Relaxed structures: Pm-3m NbIr3(110) on P63/mmc BN(0001)

4 cells of NbIr3(110) on 15 of BN(0001), with [001] along [11-20]; the film is strained by −1.5% and −3.5% in the plane and +1.8% along its normal. The learned potential PET-MAD placed the film on the substrate, for up to three pairs of terminations. DFT then relaxed up to 6 Å on each side of the interface, with the rest of the substrate held and the rest of the film rigid, and the same atoms of each slab alone.

The interface (90 B, 60 Ir, 90 N and 20 Nb atoms), relaxed in r2SCAN+rVV10:
260
Lattice="-7.5069 0 0 3.7534 -10.8352 0 0 0 44.8" pbc="T T F"
N -2.486 -10.113 6.679
N 0.016 -10.113 6.679
N 2.519 -10.113 6.679
B -3.737 -9.39 6.68
B -1.235 -9.39 6.68
B 1.268 -9.39 6.68
N -3.737 -7.946 6.679
N -1.235 -7.946 6.679
N 1.268 -7.946 6.679
B -4.988 -7.223 6.68
B -2.486 -7.223 6.68
B 0.017 -7.223 6.68
N -4.988 -5.779 6.679
N -2.486 -5.779 6.679
N 0.016 -5.779 6.679
B -3.737 -5.056 6.68
B -1.235 -5.056 6.68
B 1.268 -5.056 6.68
N -6.239 -3.611 6.679
N -3.737 -3.611 6.679
N -1.235 -3.611 6.679
B -4.988 -2.889 6.68
B -2.486 -2.889 6.68
B 0.017 -2.889 6.68
N -4.988 -1.444 6.679
N -2.486 -1.444 6.679
N 0.016 -1.444 6.679
B -6.239 -0.722 6.68
B -3.737 -0.722 6.68
B -1.234 -0.722 6.68
B -2.512 -10.122 10.002
B -0.01 -10.122 10.002
B 2.493 -10.122 10.002
N -3.763 -9.4 10.002
N -1.261 -9.4 10.002
N 1.241 -9.4 10.002
B -3.763 -7.955 10.002
B -1.261 -7.955 10.002
B 1.242 -7.955 10.002
N -2.512 -7.233 10.002
N -0.01 -7.233 10.002
N 2.493 -7.233 10.002
B -5.014 -5.788 10.002
B -2.512 -5.788 10.002
B -0.01 -5.788 10.002
N -3.763 -5.066 10.002
N -1.261 -5.066 10.002
N 1.241 -5.066 10.002
B -3.763 -3.621 10.002
B -1.261 -3.621 10.002
B 1.242 -3.621 10.002
N -5.014 -2.898 10.002
N -2.512 -2.898 10.002
N -0.01 -2.898 10.002
B -5.014 -1.454 10.002
B -2.512 -1.454 10.002
B -0.01 -1.454 10.002
N -6.266 -0.732 10.002
N -3.763 -0.732 10.002
N -1.261 -0.732 10.002
N -2.502 -10.113 13.371
N 0 -10.113 13.371
N 2.502 -10.113 13.371
B -3.753 -9.39 13.371
B -1.251 -9.39 13.371
B 1.251 -9.39 13.371
N -3.753 -7.946 13.371
N -1.251 -7.946 13.371
N 1.251 -7.946 13.371
B -2.502 -7.223 13.371
B 0 -7.223 13.371
B 2.502 -7.223 13.371
N -5.005 -5.779 13.371
N -2.502 -5.779 13.371
N 0 -5.779 13.371
B -3.753 -5.056 13.371
B -1.251 -5.056 13.371
B 1.251 -5.056 13.371
N -3.753 -3.612 13.371
N -1.251 -3.612 13.371
N 1.251 -3.612 13.371
B -5.005 -2.889 13.371
B -2.502 -2.889 13.371
B 0 -2.889 13.371
N -5.005 -1.445 13.371
N -2.502 -1.445 13.371
N 0 -1.445 13.371
B -6.256 -0.722 13.371
B -3.753 -0.722 13.371
B -1.251 -0.722 13.371
B -2.502 -10.113 16.607
B 0 -10.113 16.607
B 2.502 -10.113 16.607
N -3.753 -9.39 16.607
N -1.251 -9.39 16.607
N 1.251 -9.39 16.607
B -3.753 -7.946 16.607
B -1.251 -7.946 16.607
B 1.251 -7.946 16.607
N -2.502 -7.223 16.607
N 0 -7.223 16.607
N 2.502 -7.223 16.607
B -5.005 -5.779 16.607
B -2.502 -5.779 16.607
B 0 -5.779 16.607
N -3.753 -5.056 16.607
N -1.251 -5.056 16.607
N 1.251 -5.056 16.607
B -3.753 -3.612 16.607
B -1.251 -3.612 16.607
B 1.251 -3.612 16.607
N -5.005 -2.889 16.607
N -2.502 -2.889 16.607
N 0 -2.889 16.607
B -5.005 -1.445 16.607
B -2.502 -1.445 16.607
B 0 -1.445 16.607
N -6.256 -0.722 16.607
N -3.753 -0.722 16.607
N -1.251 -0.722 16.607
N -1.24 -7.931 19.849
N -2.491 -10.099 19.911
N 0.011 -10.098 19.911
N 2.514 -10.099 19.914
B -3.742 -9.376 19.889
B -1.24 -9.376 19.889
B 1.263 -9.376 19.889
N -3.741 -7.931 19.853
N 1.262 -7.931 19.853
B -4.993 -7.209 19.861
B -2.491 -7.207 19.859
B 0.011 -7.208 19.858
N -4.994 -5.763 19.881
N -2.491 -5.762 19.88
N 0.01 -5.762 19.88
B -3.743 -5.041 19.907
B -1.24 -5.04 19.907
B 1.262 -5.041 19.907
N -6.244 -3.597 19.962
N -3.742 -3.597 19.963
N -1.24 -3.595 19.957
B -4.993 -2.874 19.976
B -2.492 -2.874 19.97
B 0.012 -2.874 19.97
N -4.994 -1.429 19.98
N -2.492 -1.429 19.98
N 0.011 -1.43 19.98
B -6.245 -0.707 19.958
B -3.743 -0.707 19.958
B -1.24 -0.708 19.963
B -1.234 -7.903 22.947
N -4.987 -7.176 22.911
N -2.48 -7.182 22.904
N 0.013 -7.182 22.902
B -3.74 -7.893 22.987
B 1.273 -7.894 22.981
N -3.741 -9.334 23.125
N -1.235 -9.342 23.091
N 1.272 -9.336 23.113
B -4.988 -5.759 23.129
B -2.478 -5.752 23.113
B 0.011 -5.751 23.104
B 2.519 -10.07 23.216
N -1.234 -5.011 23.168
N 1.267 -5.037 23.238
B -2.483 -10.038 23.286
B 0.013 -10.039 23.277
N -3.735 -5.04 23.255
N -4.99 -2.836 23.338
B -6.226 -3.59 23.45
N -1.235 -0.669 23.379
B -3.754 -3.591 23.459
B -1.236 -3.605 23.477
B -4.988 -1.401 23.486
N -6.237 -0.647 23.504
N -3.74 -0.646 23.501
N -2.491 -2.865 23.58
N 0.019 -2.864 23.577
B -2.474 -1.381 23.642
B 0.004 -1.38 23.641
Ir -3.113 -8.486 25.821
Ir 0.648 -8.481 25.827
Ir -3.131 -5.782 25.823
Ir 0.652 -5.785 25.831
Ir -3.067 -3.072 25.817
Ir 0.606 -3.078 25.815
Ir -6.815 -0.387 25.79
Ir -3.167 -0.383 25.788
Nb -4.984 -7.13 27.042
Nb -1.24 -7.13 27.043
Ir 2.52 -9.855 27.133
Nb -4.987 -1.719 27.07
Nb -1.234 -1.69 27.094
Ir -1.234 -9.821 27.176
Ir -4.988 -4.411 27.157
Ir -1.234 -4.425 27.183
Ir -3.118 -8.487 28.538
Ir 0.642 -8.484 28.538
Ir -3.105 -5.777 28.538
Ir 0.643 -5.779 28.539
Ir -3.114 -3.062 28.532
Ir 0.637 -3.06 28.532
Ir -6.857 -0.36 28.526
Ir -3.11 -0.362 28.521
Nb -1.233 -9.835 29.886
Nb 2.518 -9.844 29.878
Ir -4.987 -7.129 29.923
Ir -1.236 -7.132 29.923
Nb -4.99 -4.416 29.882
Nb -1.233 -4.423 29.886
Ir -4.987 -1.711 29.918
Ir -1.236 -1.71 29.911
Ir -3.111 -8.483 31.305
Ir 0.642 -8.483 31.305
Ir -3.111 -5.775 31.305
Ir 0.642 -5.775 31.305
Ir -3.111 -3.066 31.305
Ir 0.642 -3.066 31.305
Ir -6.865 -0.357 31.305
Ir -3.111 -0.357 31.305
Ir -1.235 -9.838 32.704
Ir 2.519 -9.838 32.704
Nb -4.988 -7.129 32.704
Nb -1.235 -7.129 32.704
Ir -4.988 -4.42 32.704
Ir -1.235 -4.42 32.704
Nb -4.988 -1.711 32.704
Nb -1.235 -1.711 32.704
Ir -3.112 -8.48 34.1
Ir 0.642 -8.48 34.1
Ir -3.111 -5.781 34.096
Ir 0.642 -5.781 34.096
Ir -3.111 -3.062 34.1
Ir 0.642 -3.062 34.1
Ir -6.865 -0.364 34.096
Ir -3.111 -0.364 34.096
Nb -1.233 -9.839 35.494
Nb 2.52 -9.839 35.494
Ir -4.989 -7.131 35.527
Ir -1.236 -7.131 35.527
Nb -4.986 -4.421 35.494
Nb -1.233 -4.421 35.494
Ir -4.989 -1.714 35.527
Ir -1.236 -1.714 35.527
Ir -3.112 -8.475 36.943
Ir 0.642 -8.475 36.943
Ir -3.111 -5.788 36.944
Ir 0.642 -5.788 36.944
Ir -3.112 -3.057 36.943
Ir 0.642 -3.057 36.943
Ir -6.865 -0.371 36.944
Ir -3.111 -0.371 36.944
Ir -1.234 -9.843 38.156
Ir 2.52 -9.843 38.156
Nb -4.985 -7.128 38.185
Nb -1.232 -7.128 38.185
Ir -4.987 -4.425 38.156
Ir -1.234 -4.425 38.156
Nb -4.985 -1.71 38.185
Nb -1.232 -1.71 38.185

The strained slab of Pm-3m NbIr3(110) alone (60 Ir and 20 Nb atoms), relaxed in r2SCAN+rVV10:
80
Lattice="-7.5069 0 0 3.7534 -10.8352 0 0 0 25.6" pbc="T T F"
Ir -3.108 -8.447 6.616
Ir 0.646 -8.447 6.616
Ir -3.114 -5.766 6.616
Ir 0.64 -5.766 6.616
Ir -3.108 -3.03 6.616
Ir 0.646 -3.03 6.616
Ir -6.867 -0.348 6.616
Ir -3.114 -0.348 6.616
Nb -4.987 -7.106 7.83
Nb -1.234 -7.106 7.83
Nb -4.987 -1.689 7.83
Nb -1.234 -1.689 7.83
Ir -1.234 -9.815 7.927
Ir 2.52 -9.815 7.927
Ir -4.987 -4.398 7.927
Ir -1.234 -4.398 7.927
Ir -3.115 -8.462 9.328
Ir 0.639 -8.462 9.328
Ir -3.107 -5.751 9.328
Ir 0.647 -5.751 9.328
Ir -3.115 -3.044 9.328
Ir 0.639 -3.044 9.328
Ir -6.86 -0.334 9.328
Ir -3.107 -0.334 9.328
Nb -1.234 -9.815 10.672
Nb 2.52 -9.815 10.672
Ir -4.987 -7.107 10.71
Ir -1.234 -7.107 10.71
Nb -4.987 -4.398 10.672
Nb -1.234 -4.398 10.672
Ir -4.987 -1.689 10.71
Ir -1.234 -1.689 10.71
Ir -3.111 -8.461 12.086
Ir 0.643 -8.461 12.086
Ir -3.111 -5.752 12.086
Ir 0.643 -5.752 12.086
Ir -3.111 -3.043 12.086
Ir 0.643 -3.043 12.086
Ir -6.864 -0.335 12.086
Ir -3.111 -0.335 12.086
Ir -1.234 -9.816 13.485
Ir 2.52 -9.816 13.485
Nb -4.987 -7.107 13.485
Nb -1.234 -7.107 13.485
Ir -4.987 -4.398 13.485
Ir -1.234 -4.398 13.485
Nb -4.987 -1.689 13.485
Nb -1.234 -1.689 13.485
Ir -3.111 -8.458 14.881
Ir 0.643 -8.458 14.881
Ir -3.11 -5.759 14.877
Ir 0.643 -5.759 14.877
Ir -3.111 -3.04 14.881
Ir 0.643 -3.04 14.881
Ir -6.864 -0.341 14.877
Ir -3.11 -0.341 14.877
Nb -1.232 -9.816 16.274
Nb 2.521 -9.816 16.274
Ir -4.988 -7.109 16.308
Ir -1.235 -7.109 16.308
Nb -4.986 -4.399 16.274
Nb -1.232 -4.399 16.274
Ir -4.988 -1.691 16.308
Ir -1.235 -1.691 16.308
Ir -3.111 -8.453 17.724
Ir 0.643 -8.453 17.724
Ir -3.11 -5.766 17.725
Ir 0.643 -5.766 17.725
Ir -3.111 -3.035 17.724
Ir 0.643 -3.035 17.724
Ir -6.864 -0.348 17.725
Ir -3.11 -0.348 17.725
Ir -1.233 -9.82 18.937
Ir 2.521 -9.82 18.937
Ir -4.986 -4.403 18.937
Ir -1.233 -4.403 18.937
Nb -4.985 -7.105 18.966
Nb -1.231 -7.105 18.966
Nb -4.985 -1.688 18.966
Nb -1.231 -1.688 18.966

The interface (90 B, 60 Ir, 90 N and 20 Nb atoms), relaxed in r2SCAN+rVV10:
260
Lattice="-7.5069 0 0 3.7534 -10.8352 0 0 0 44.8" pbc="T T F"
N -2.486 -10.113 6.593
N 0.016 -10.113 6.593
N 2.519 -10.113 6.593
B -3.737 -9.39 6.594
B -1.235 -9.39 6.594
B 1.268 -9.39 6.594
N -3.737 -7.946 6.593
N -1.235 -7.946 6.593
N 1.268 -7.946 6.593
B -4.988 -7.223 6.594
B -2.486 -7.223 6.594
B 0.017 -7.223 6.594
N -4.988 -5.779 6.593
N -2.486 -5.779 6.593
N 0.016 -5.779 6.593
B -3.737 -5.056 6.594
B -1.235 -5.056 6.594
B 1.268 -5.056 6.594
N -6.239 -3.611 6.593
N -3.737 -3.611 6.593
N -1.235 -3.611 6.593
B -4.988 -2.889 6.594
B -2.486 -2.889 6.594
B 0.017 -2.889 6.594
N -4.988 -1.444 6.593
N -2.486 -1.444 6.593
N 0.016 -1.444 6.593
B -6.239 -0.722 6.594
B -3.737 -0.722 6.594
B -1.234 -0.722 6.594
B -2.512 -10.122 9.917
B -0.01 -10.122 9.917
B 2.493 -10.122 9.917
N -3.763 -9.4 9.917
N -1.261 -9.4 9.917
N 1.241 -9.4 9.917
B -3.763 -7.955 9.917
B -1.261 -7.955 9.917
B 1.242 -7.955 9.917
N -2.512 -7.233 9.917
N -0.01 -7.233 9.917
N 2.493 -7.233 9.917
B -5.014 -5.788 9.917
B -2.512 -5.788 9.917
B -0.01 -5.788 9.917
N -3.763 -5.066 9.917
N -1.261 -5.066 9.917
N 1.241 -5.066 9.917
B -3.763 -3.621 9.917
B -1.261 -3.621 9.917
B 1.242 -3.621 9.917
N -5.014 -2.898 9.917
N -2.512 -2.898 9.917
N -0.01 -2.898 9.917
B -5.014 -1.454 9.917
B -2.512 -1.454 9.917
B -0.01 -1.454 9.917
N -6.266 -0.732 9.917
N -3.763 -0.732 9.917
N -1.261 -0.732 9.917
N -2.502 -10.113 13.286
N 0 -10.113 13.286
N 2.502 -10.113 13.286
B -3.753 -9.39 13.286
B -1.251 -9.39 13.286
B 1.251 -9.39 13.286
N -3.753 -7.946 13.286
N -1.251 -7.946 13.286
N 1.251 -7.946 13.286
B -2.502 -7.223 13.286
B 0 -7.223 13.286
B 2.502 -7.223 13.286
N -5.005 -5.779 13.286
N -2.502 -5.779 13.286
N 0 -5.779 13.286
B -3.753 -5.056 13.286
B -1.251 -5.056 13.286
B 1.251 -5.056 13.286
N -3.753 -3.612 13.286
N -1.251 -3.612 13.286
N 1.251 -3.612 13.286
B -5.005 -2.889 13.286
B -2.502 -2.889 13.286
B 0 -2.889 13.286
N -5.005 -1.445 13.286
N -2.502 -1.445 13.286
N 0 -1.445 13.286
B -6.256 -0.722 13.286
B -3.753 -0.722 13.286
B -1.251 -0.722 13.286
B -2.502 -10.113 16.521
B 0 -10.113 16.521
B 2.502 -10.113 16.521
N -3.753 -9.39 16.521
N -1.251 -9.39 16.521
N 1.251 -9.39 16.521
B -3.753 -7.946 16.521
B -1.251 -7.946 16.521
B 1.251 -7.946 16.521
N -2.502 -7.223 16.521
N 0 -7.223 16.521
N 2.502 -7.223 16.521
B -5.005 -5.779 16.521
B -2.502 -5.779 16.521
B 0 -5.779 16.521
N -3.753 -5.056 16.521
N -1.251 -5.056 16.521
N 1.251 -5.056 16.521
B -3.753 -3.612 16.521
B -1.251 -3.612 16.521
B 1.251 -3.612 16.521
N -5.005 -2.889 16.521
N -2.502 -2.889 16.521
N 0 -2.889 16.521
B -5.005 -1.445 16.521
B -2.502 -1.445 16.521
B 0 -1.445 16.521
N -6.256 -0.722 16.521
N -3.753 -0.722 16.521
N -1.251 -0.722 16.521
N -2.512 -10.105 19.746
N -0.006 -10.102 19.742
N 2.497 -10.106 19.747
B -3.761 -9.379 19.766
B -1.26 -9.383 19.76
B 1.247 -9.382 19.76
N -3.76 -7.934 19.809
N -1.258 -7.938 19.802
N 1.241 -7.937 19.802
B -2.508 -7.214 19.829
B -0.009 -7.213 19.827
B 2.493 -7.216 19.829
B -5.014 -2.882 19.826
B -2.509 -2.882 19.826
B -0.008 -2.88 19.825
N -5.009 -1.439 19.767
N -2.511 -1.439 19.767
N -0.007 -1.436 19.767
B -6.261 -0.716 19.756
B -3.76 -0.713 19.755
B -1.26 -0.716 19.756
N -5.011 -5.773 19.873
N -2.512 -5.771 19.872
N -0.007 -5.769 19.864
B -1.261 -5.05 19.873
B 1.245 -5.05 19.873
B -3.762 -5.047 19.883
N -3.762 -3.601 19.862
N -1.258 -3.605 19.854
N 1.242 -3.605 19.855
B -0.014 -10.153 22.819
N -1.264 -9.427 22.834
N 1.237 -9.429 22.834
B -2.517 -10.155 22.871
B 2.492 -10.155 22.872
N -3.765 -9.43 22.908
N -6.277 -0.769 22.859
N -3.768 -0.764 22.861
N -1.264 -0.769 22.857
B -5.017 -1.46 23.028
B -2.522 -1.464 23.026
B -0.017 -1.482 22.963
B -1.267 -8.005 23.087
B 1.228 -8.01 23.088
N -0.018 -7.268 23.138
N -0.011 -2.915 23.189
B -3.77 -8.037 23.277
B -0.02 -5.814 23.276
N -1.264 -5.092 23.342
N 1.225 -5.093 23.327
B -1.254 -3.651 23.331
B 1.231 -3.652 23.326
B -3.765 -3.657 23.432
N -5.02 -2.883 23.366
N -2.51 -2.887 23.362
N -2.506 -7.325 23.465
N 2.468 -7.328 23.459
N -3.775 -5.09 23.477
B -5.037 -5.822 23.68
B -2.509 -5.819 23.707
Ir -5.622 -5.053 25.847
Ir -1.828 -5.061 25.843
Ir -1.865 -10.457 25.902
Ir 1.911 -10.465 25.906
Nb -1.884 -7.736 25.853
Nb 1.924 -7.741 25.851
Nb -5.598 -2.334 25.854
Nb -1.861 -2.349 25.858
Ir -3.729 -0.995 27.035
Ir -3.731 -9.086 27.086
Ir 0.023 -9.085 27.056
Ir -3.735 -6.388 27.093
Ir 0.033 -6.404 27.107
Ir -3.735 -3.685 27.074
Ir 0.027 -3.685 27.123
Ir 0.024 -0.996 27.098
Nb -1.844 -10.459 28.578
Nb 1.89 -10.46 28.582
Ir -1.846 -7.75 28.561
Ir 1.893 -7.754 28.564
Nb -5.609 -5.044 28.579
Nb -1.851 -5.042 28.564
Ir -5.6 -2.329 28.557
Ir -1.86 -2.331 28.553
Ir -3.729 -9.107 29.96
Ir 0.024 -9.102 29.98
Ir -3.732 -6.404 29.969
Ir 0.022 -6.4 29.974
Ir -3.728 -3.682 29.97
Ir 0.025 -3.684 29.971
Ir -3.731 -0.985 29.977
Ir 0.022 -0.984 29.968
Ir -1.854 -10.461 31.373
Ir 1.9 -10.461 31.373
Nb -1.854 -7.752 31.373
Nb 1.9 -7.752 31.373
Ir -5.607 -5.043 31.373
Ir -1.854 -5.043 31.373
Nb -5.607 -2.334 31.373
Nb -1.854 -2.334 31.373
Ir -3.73 -9.106 32.772
Ir 0.023 -9.106 32.772
Ir -3.73 -6.397 32.772
Ir 0.023 -6.397 32.772
Ir -3.73 -3.689 32.772
Ir 0.023 -3.689 32.772
Ir -3.73 -0.98 32.772
Ir 0.023 -0.98 32.772
Ir -1.854 -7.751 34.147
Ir 1.899 -7.751 34.147
Ir -5.607 -2.334 34.147
Ir -1.854 -2.334 34.147
Nb -1.853 -10.46 34.18
Nb 1.9 -10.46 34.18
Nb -5.607 -5.042 34.18
Nb -1.853 -5.042 34.18
Ir -3.73 -9.103 35.539
Ir 0.023 -9.103 35.539
Ir -3.729 -6.404 35.54
Ir 0.025 -6.404 35.54
Ir -3.73 -3.685 35.539
Ir 0.023 -3.685 35.539
Ir -3.729 -0.986 35.54
Ir 0.025 -0.986 35.54
Ir -1.85 -10.459 36.901
Ir 1.903 -10.459 36.901
Ir -5.604 -5.042 36.901
Ir -1.85 -5.042 36.901
Nb -1.853 -7.75 37.034
Nb 1.901 -7.75 37.034
Nb -5.606 -2.333 37.034
Nb -1.853 -2.333 37.034
Ir -3.727 -9.104 38.226
Ir 0.026 -9.104 38.226
Ir -3.729 -6.398 38.224
Ir 0.025 -6.398 38.224
Ir -3.727 -3.686 38.226
Ir 0.026 -3.686 38.226
Ir -3.729 -0.981 38.224
Ir 0.025 -0.981 38.224

The strained slab of Pm-3m NbIr3(110) alone (60 Ir and 20 Nb atoms), relaxed in r2SCAN+rVV10:
80
Lattice="-7.5069 0 0 3.7534 -10.8352 0 0 0 25.6" pbc="T T F"
Ir -1.865 -10.452 6.608
Ir 1.888 -10.453 6.608
Nb -1.865 -7.744 6.648
Nb 1.888 -7.744 6.648
Ir -5.619 -5.035 6.608
Ir -1.865 -5.035 6.608
Nb -5.619 -2.326 6.648
Nb -1.865 -2.326 6.648
Ir -3.743 -9.098 7.82
Ir 0.011 -9.098 7.82
Ir -3.742 -6.39 7.819
Ir 0.012 -6.39 7.819
Ir -3.743 -3.68 7.82
Ir 0.011 -3.68 7.82
Ir -3.742 -0.972 7.819
Ir 0.012 -0.972 7.819
Nb -1.865 -10.452 9.327
Nb 1.888 -10.452 9.327
Ir -1.865 -7.744 9.272
Ir 1.888 -7.744 9.272
Nb -5.619 -5.035 9.328
Nb -1.865 -5.035 9.328
Ir -5.619 -2.326 9.272
Ir -1.865 -2.326 9.272
Ir -3.741 -9.091 10.712
Ir 0.012 -9.091 10.712
Ir -3.743 -6.396 10.712
Ir 0.011 -6.396 10.712
Ir -3.741 -3.674 10.712
Ir 0.012 -3.674 10.712
Ir -3.743 -0.978 10.712
Ir 0.011 -0.978 10.712
Ir -1.865 -10.452 12.115
Ir 1.888 -10.452 12.115
Nb -1.865 -7.744 12.115
Nb 1.888 -7.744 12.115
Ir -5.619 -5.035 12.115
Ir -1.865 -5.035 12.115
Nb -5.619 -2.326 12.115
Nb -1.865 -2.326 12.115
Ir -3.742 -9.098 13.514
Ir 0.011 -9.098 13.514
Ir -3.742 -6.389 13.514
Ir 0.011 -6.389 13.514
Ir -3.742 -3.68 13.514
Ir 0.011 -3.68 13.514
Ir -3.742 -0.971 13.514
Ir 0.011 -0.971 13.514
Nb -1.865 -10.451 14.922
Nb 1.889 -10.451 14.922
Ir -1.866 -7.743 14.889
Ir 1.888 -7.743 14.889
Nb -5.618 -5.034 14.922
Nb -1.865 -5.034 14.922
Ir -5.619 -2.325 14.889
Ir -1.866 -2.325 14.889
Ir -3.742 -9.095 16.281
Ir 0.012 -9.095 16.281
Ir -3.741 -6.395 16.282
Ir 0.013 -6.395 16.282
Ir -3.742 -3.677 16.281
Ir 0.012 -3.677 16.281
Ir -3.741 -0.978 16.282
Ir 0.013 -0.978 16.282
Ir -1.862 -10.451 17.642
Ir 1.891 -10.451 17.642
Ir -5.615 -5.033 17.642
Ir -1.862 -5.033 17.642
Nb -1.864 -7.742 17.776
Nb 1.889 -7.742 17.776
Nb -5.618 -2.324 17.776
Nb -1.864 -2.324 17.776
Ir -3.739 -9.095 18.968
Ir 0.015 -9.095 18.968
Ir -3.74 -6.39 18.966
Ir 0.013 -6.39 18.966
Ir -3.739 -3.678 18.968
Ir 0.015 -3.678 18.968
Ir -3.74 -0.972 18.966
Ir 0.013 -0.972 18.966
